Relaxed crystal structures

ScCu2Zn4 (I4/mmm), relaxed in r2SCAN:
{"group": "I4/mmm", "cell": {"a": 6.366, "c": 4.909}, "sites": [["Sc", "2a", 0, 0, 0], ["Cu", "4d", 0, 0.5, 0.25], ["Zn", "8h", 0.305, 0.305, 0]]}

Li2CaZn4 (I4/mmm), relaxed in r2SCAN:
{"group": "I4/mmm", "cell": {"a": 6.936, "c": 4.976}, "sites": [["Li", "4d", 0, 0.5, 0.25], ["Ca", "2a", 0, 0, 0], ["Zn", "8h", 0.3122, 0.3122, 0]]}

Li2SrZn4 (I4/mmm), relaxed in r2SCAN:
{"group": "I4/mmm", "cell": {"a": 7.078, "c": 5.186}, "sites": [["Li", "4d", 0, 0.5, 0.25], ["Sr", "2a", 0, 0, 0], ["Zn", "8h", 0.3148, 0.3148, 0]]}

Li2ScZn4 (I4/mmm), relaxed in r2SCAN:
{"group": "I4/mmm", "cell": {"a": 6.723, "c": 4.727}, "sites": [["Sc", "2a", 0, 0, 0], ["Li", "4d", 0, 0.5, 0.25], ["Zn", "8h", 0.3082, 0.3082, 0]]}
